Relaxed structures: C2/c Ta2O5(100) on R-3m MgB9N(0001)

2 cells of Ta2O5(100) on 2 of MgB9N(0001), with [001] along [1-210]; the film is strained by −0.6% and −2.0% in the plane and +0.9% along its normal. The learned potential PET-MAD placed the film on the substrate, for up to three pairs of terminations. DFT then relaxed up to 6 Å on each side of the interface, with the rest of the substrate held and the rest of the film rigid, and the same atoms of each slab alone.

The interface (108 B, 12 Mg, 12 N, 60 O and 24 Ta atoms), relaxed in r2SCAN+rVV10:
216
Lattice="5.4759 0 0 0 9.4845 0 0 0 51.2" pbc="T T F"
Mg 5.45 0.011 6.602
Mg 2.712 4.754 6.602
B 2.739 0.655 6.712
B 1.937 2.05 6.711
B 3.545 2.05 6.699
B 0.001 5.397 6.712
B 0.807 6.793 6.699
B 4.675 6.793 6.711
B 4.604 2.657 7.85
B 1.866 7.399 7.85
B 0.871 2.66 7.852
B 0 4.17 7.85
B 3.608 7.402 7.852
B 2.738 8.912 7.85
N 0.001 0 8.667
N 2.739 4.742 8.667
B 0.001 1.488 8.938
B 1.45 3.998 8.939
B 4.028 3.998 8.937
B 2.739 6.231 8.938
B 1.29 8.74 8.937
B 4.188 8.74 8.939
B 2.738 0.099 9.551
B 1.456 2.321 9.55
B 4.023 2.322 9.55
B 0 4.841 9.551
B 1.285 7.064 9.55
B 4.194 7.063 9.55
N 2.739 1.581 9.898
N 0.001 6.323 9.898
B 0.001 2.143 10.601
B 0.884 3.672 10.601
B 4.594 3.671 10.6
B 2.739 6.886 10.601
B 1.856 8.414 10.6
B 3.622 8.414 10.601
B 0 1.006 11.85
B 1.867 4.239 11.85
B 3.609 4.239 11.85
B 2.738 5.748 11.85
B 0.871 8.981 11.85
B 4.604 8.981 11.85
Mg 2.738 1.581 11.991
Mg 0 6.323 11.991
Mg 0 3.162 13.152
Mg 2.738 7.904 13.152
B 0.871 0.503 13.294
B 4.604 0.503 13.294
B 2.738 3.736 13.294
B 1.867 5.245 13.294
B 3.609 5.245 13.294
B 0 8.478 13.294
B 1.853 1.07 14.548
B 3.623 1.07 14.548
B 2.738 2.603 14.548
B 0.885 5.812 14.548
B 4.591 5.812 14.548
B 0 7.345 14.548
N 0 3.162 15.238
N 2.738 7.904 15.238
B 1.283 2.421 15.578
B 4.193 2.421 15.578
B 0 4.643 15.578
B 1.455 7.163 15.578
B 4.021 7.163 15.578
B 2.738 9.385 15.578
B 1.283 0.741 16.22
B 4.193 0.741 16.22
B 2.738 3.26 16.22
B 1.455 5.483 16.22
B 4.021 5.483 16.22
B 0 8.003 16.22
N 0 0 16.56
N 2.738 4.742 16.56
B 2.738 0.559 17.249
B 1.853 2.092 17.249
B 3.623 2.092 17.249
B 0 5.301 17.249
B 0.885 6.834 17.249
B 4.591 6.834 17.249
B 0.871 2.658 18.504
B 4.604 2.658 18.504
B 0 4.168 18.504
B 1.867 7.401 18.504
B 3.609 7.401 18.504
B 2.738 8.91 18.504
Mg 0 0 18.645
Mg 2.738 4.742 18.645
Mg 2.738 1.581 19.807
Mg 0 6.323 19.807
B 0 2.155 19.948
B 0.871 3.665 19.948
B 4.604 3.665 19.948
B 2.738 6.898 19.948
B 1.867 8.407 19.948
B 3.609 8.407 19.948
B 0.002 1.024 21.198
B 1.858 4.219 21.203
B 3.618 4.229 21.197
B 2.737 5.753 21.193
B 0.88 8.979 21.198
B 4.596 8.977 21.202
N 2.744 1.581 21.892
N 0.001 6.322 21.895
B 1.454 0.849 22.223
B 4.031 0.844 22.233
B 2.744 3.057 22.243
B 1.28 5.573 22.238
B 4.192 5.581 22.222
B 5.471 7.809 22.249
B 2.745 6.425 22.829
B 0.004 1.69 22.882
B 1.295 3.88 22.872
B 4.19 3.91 22.853
B 1.444 8.643 22.861
B 4.025 8.651 22.872
N 2.734 7.905 23.121
N 0.002 3.172 23.164
B 0.897 0.518 23.917
B 4.564 0.538 23.919
B 1.842 5.235 23.927
B 3.628 5.296 23.922
B 2.76 3.713 23.964
B 5.451 8.478 23.953
B 2.204 0.793 24.903
B 0.722 5.938 24.967
Mg 5.177 3.707 25.118
Mg 2.655 7.471 25.093
B 4.575 5.913 25.242
B 3.667 1.097 25.3
B 2.846 2.604 25.311
B 0.059 7.432 25.302
O 2.498 2.952 26.649
O 0.137 7.961 26.737
O 5.422 3.273 26.999
O 2.75 7.608 27.03
Ta 4.333 6.463 27.399
Ta 4.216 1.827 27.607
O 0.208 0.759 27.854
Ta 1.497 4.141 27.95
Ta 1.52 8.802 27.916
O 3.147 5.063 27.965
O 0.493 5.689 28.11
O 2.891 0.547 28.158
O 3.95 2.589 29.395
O 4.028 7.262 29.412
O 1.289 3.329 29.585
O 1.258 8.109 29.591
O 4.875 0.389 30.803
O 2.141 0.932 30.837
O 4.849 5.08 30.828
O 2.125 5.658 30.785
Ta 3.689 6.654 31.101
Ta 3.679 1.909 31.16
Ta 0.926 4.227 31.298
Ta 0.92 8.951 31.308
O 5.426 2.669 32.068
O 2.705 3.367 32.072
O 5.419 7.416 32.063
O 2.696 8.114 32.058
O 0.997 0.305 33.167
O 3.741 1.007 33.162
O 0.997 5.047 33.167
O 3.741 5.749 33.162
Ta 0.028 1.802 34.01
Ta 2.777 4.231 34.002
Ta 0.028 6.545 34.01
Ta 2.777 8.973 34.002
O 1.58 2.732 34.395
O 4.324 3.326 34.4
O 1.58 7.475 34.395
O 4.324 8.068 34.4
O 2.445 0.205 35.745
O 5.146 1.108 35.749
O 2.445 4.948 35.745
O 5.146 5.85 35.749
O 3.257 2.73 37.091
O 0.524 3.328 37.098
O 3.257 7.473 37.091
O 0.524 8.07 37.098
Ta 4.804 1.828 37.488
Ta 2.078 4.254 37.482
Ta 4.804 6.57 37.488
Ta 2.078 8.996 37.482
O 3.842 0.31 38.329
O 1.112 1.012 38.326
O 3.842 5.052 38.329
O 1.112 5.755 38.326
O 4.898 2.676 39.425
O 2.166 3.378 39.42
O 4.898 7.418 39.425
O 2.166 8.12 39.42
Ta 1.197 1.87 40.263
Ta 3.932 4.188 40.267
Ta 1.197 6.612 40.263
Ta 3.932 8.931 40.267
O 0.007 0.361 40.66
O 2.744 0.954 40.669
O 0.007 5.104 40.66
O 2.744 5.697 40.669
O 0.85 2.589 41.991
O 3.588 3.47 41.995
O 0.85 7.331 41.991
O 3.588 8.212 41.995
O 1.901 0.47 43.739
O 4.639 0.85 43.74
O 1.901 5.212 43.739
O 4.639 5.592 43.74
Ta 0.73 1.988 43.781
Ta 3.469 4.072 43.784
Ta 0.73 6.73 43.781
Ta 3.469 8.814 43.784
O 2.247 2.844 44.632
O 4.988 3.219 44.631
O 2.247 7.586 44.632
O 4.988 7.962 44.631

The slab of R-3m MgB9N(0001) alone (108 B, 12 Mg and 12 N atoms), relaxed in r2SCAN+rVV10:
132
Lattice="5.4759 0 0 0 9.4845 0 0 0 32" pbc="T T F"
Mg 5.45 0.011 6.716
Mg 2.712 4.754 6.716
B 2.739 0.655 6.825
B 1.937 2.05 6.824
B 3.545 2.05 6.812
B 0.001 5.397 6.825
B 0.807 6.793 6.812
B 4.675 6.793 6.824
B 0.871 2.66 7.965
B 4.604 2.657 7.964
B 0 4.17 7.964
B 1.866 7.399 7.964
B 3.608 7.402 7.965
B 2.738 8.912 7.964
N 0.001 0 8.781
N 2.739 4.742 8.781
B 0.001 1.488 9.052
B 1.45 3.998 9.053
B 4.028 3.998 9.05
B 2.739 6.231 9.052
B 1.29 8.74 9.05
B 4.188 8.74 9.053
B 2.738 0.099 9.664
B 1.456 2.321 9.664
B 4.023 2.322 9.664
B 0 4.841 9.664
B 1.285 7.064 9.664
B 4.194 7.063 9.664
N 2.739 1.581 10.012
N 0.001 6.323 10.012
B 0.001 2.143 10.714
B 0.884 3.672 10.714
B 4.594 3.671 10.714
B 2.739 6.886 10.714
B 1.856 8.414 10.714
B 3.622 8.414 10.714
B 0 1.006 11.963
B 1.867 4.239 11.963
B 3.609 4.239 11.963
B 2.738 5.748 11.963
B 0.871 8.981 11.963
B 4.604 8.981 11.963
Mg 2.738 1.581 12.105
Mg 0 6.323 12.105
Mg 0 3.162 13.266
Mg 2.738 7.904 13.266
B 0.871 0.503 13.407
B 4.604 0.503 13.407
B 2.738 3.736 13.407
B 1.867 5.245 13.407
B 3.609 5.245 13.407
B 0 8.478 13.407
B 1.853 1.07 14.662
B 3.623 1.07 14.662
B 2.738 2.603 14.662
B 0.885 5.812 14.662
B 4.591 5.812 14.662
B 0 7.345 14.662
N 0 3.162 15.351
N 2.738 7.904 15.351
B 1.283 2.421 15.691
B 4.193 2.421 15.691
B 0 4.643 15.691
B 1.455 7.163 15.691
B 4.021 7.163 15.691
B 2.738 9.385 15.691
B 1.283 0.741 16.334
B 4.193 0.741 16.334
B 2.738 3.26 16.334
B 1.455 5.483 16.334
B 4.021 5.483 16.334
B 0 8.003 16.334
N 0 0 16.674
N 2.738 4.742 16.674
B 2.738 0.559 17.363
B 1.853 2.092 17.363
B 3.623 2.092 17.363
B 0 5.301 17.363
B 0.885 6.834 17.363
B 4.591 6.834 17.363
B 0.871 2.658 18.618
B 4.604 2.658 18.618
B 0 4.168 18.618
B 1.867 7.401 18.618
B 3.609 7.401 18.618
B 2.738 8.91 18.618
Mg 0 0 18.759
Mg 2.738 4.742 18.759
Mg 2.738 1.581 19.92
Mg 0 6.323 19.92
B 0 2.155 20.062
B 0.871 3.665 20.062
B 4.604 3.665 20.062
B 2.738 6.898 20.062
B 1.867 8.407 20.062
B 3.609 8.407 20.062
B 5.473 1.017 21.313
B 1.858 4.238 21.3
B 3.622 4.237 21.306
B 2.743 5.765 21.316
B 0.885 8.971 21.325
B 4.593 8.971 21.322
N 2.734 1.579 21.996
N 0 6.325 22.025
B 1.448 0.841 22.346
B 4.021 0.843 22.334
B 2.739 3.062 22.315
B 1.286 5.587 22.349
B 4.194 5.576 22.363
B 0.007 7.808 22.373
B 1.277 3.905 22.943
B 5.464 1.687 22.988
B 4.186 3.892 22.97
B 2.742 6.415 22.976
B 1.459 8.647 23.006
B 4.023 8.643 23.001
N 5.471 3.166 23.272
N 2.743 7.897 23.299
B 0.901 0.538 24.028
B 4.575 0.525 24.037
B 2.727 3.701 24.001
B 1.858 5.252 24.046
B 3.625 5.221 24.066
B 0.013 8.483 24.08
B 3.279 0.838 25.021
B 2.407 2.419 24.983
B 4.677 5.845 25.244
B 0.829 5.891 25.241
B 5.461 7.263 25.221
Mg 0.275 3.651 25.266
Mg 2.738 7.419 25.339
B 1.816 1.083 25.462

The strained slab of C2/c Ta2O5(100) alone (60 O and 24 Ta atoms), relaxed in r2SCAN+rVV10:
84
Lattice="5.4759 0 0 0 9.4845 0 0 0 32" pbc="T T F"
O 2.547 2.835 7.122
O 5.285 3.24 7.122
O 2.547 7.577 7.122
O 5.285 7.982 7.122
O 2.908 0.473 8.034
O 0.171 0.859 8.034
Ta 4.087 1.997 7.965
Ta 1.349 4.077 7.966
O 2.908 5.215 8.034
O 0.171 5.601 8.034
Ta 4.087 6.739 7.965
Ta 1.349 8.819 7.966
O 3.963 2.605 9.75
O 3.963 7.347 9.75
O 1.224 3.469 9.752
O 1.224 8.211 9.752
O 4.819 0.371 11.085
O 2.079 0.96 11.09
O 4.819 5.113 11.085
O 2.079 5.702 11.09
Ta 3.633 1.878 11.478
Ta 0.893 4.191 11.482
Ta 3.633 6.62 11.478
Ta 0.893 8.934 11.482
O 5.397 2.685 12.325
O 2.662 3.388 12.323
O 5.397 7.428 12.325
O 2.662 8.13 12.323
O 0.962 0.314 13.421
O 3.706 1.016 13.416
O 0.962 5.057 13.421
O 3.706 5.758 13.416
Ta 5.469 1.812 14.265
Ta 2.742 4.24 14.257
Ta 5.469 6.554 14.265
Ta 2.742 8.982 14.257
O 1.545 2.742 14.649
O 1.545 7.484 14.649
O 4.289 3.335 14.655
O 4.289 8.078 14.655
O 2.41 0.215 16
O 5.111 1.117 16.004
O 2.41 4.957 16
O 5.111 5.86 16.004
O 3.222 2.74 17.346
O 3.222 7.482 17.346
O 0.489 3.337 17.353
O 0.489 8.08 17.353
Ta 4.77 1.837 17.743
Ta 2.043 4.263 17.736
Ta 4.77 6.579 17.743
Ta 2.043 9.005 17.736
O 3.808 0.319 18.584
O 1.077 1.022 18.581
O 3.808 5.061 18.584
O 1.077 5.764 18.581
O 4.863 2.686 19.68
O 2.131 3.387 19.675
O 4.863 7.428 19.68
O 2.131 8.13 19.675
Ta 1.163 1.879 20.517
Ta 3.897 4.198 20.522
Ta 1.163 6.621 20.517
Ta 3.897 8.94 20.522
O 5.448 0.371 20.915
O 2.709 0.964 20.923
O 5.448 5.113 20.915
O 2.709 5.706 20.923
O 0.815 2.598 22.246
O 3.554 3.479 22.25
O 0.815 7.34 22.246
O 3.554 8.222 22.25
O 1.866 0.479 23.994
O 4.604 0.859 23.995
Ta 0.695 1.997 24.036
Ta 3.434 4.081 24.039
O 1.866 5.221 23.994
O 4.604 5.601 23.995
Ta 0.695 6.739 24.036
Ta 3.434 8.823 24.039
O 2.212 2.853 24.887
O 4.953 3.229 24.886
O 2.212 7.596 24.887
O 4.953 7.971 24.886
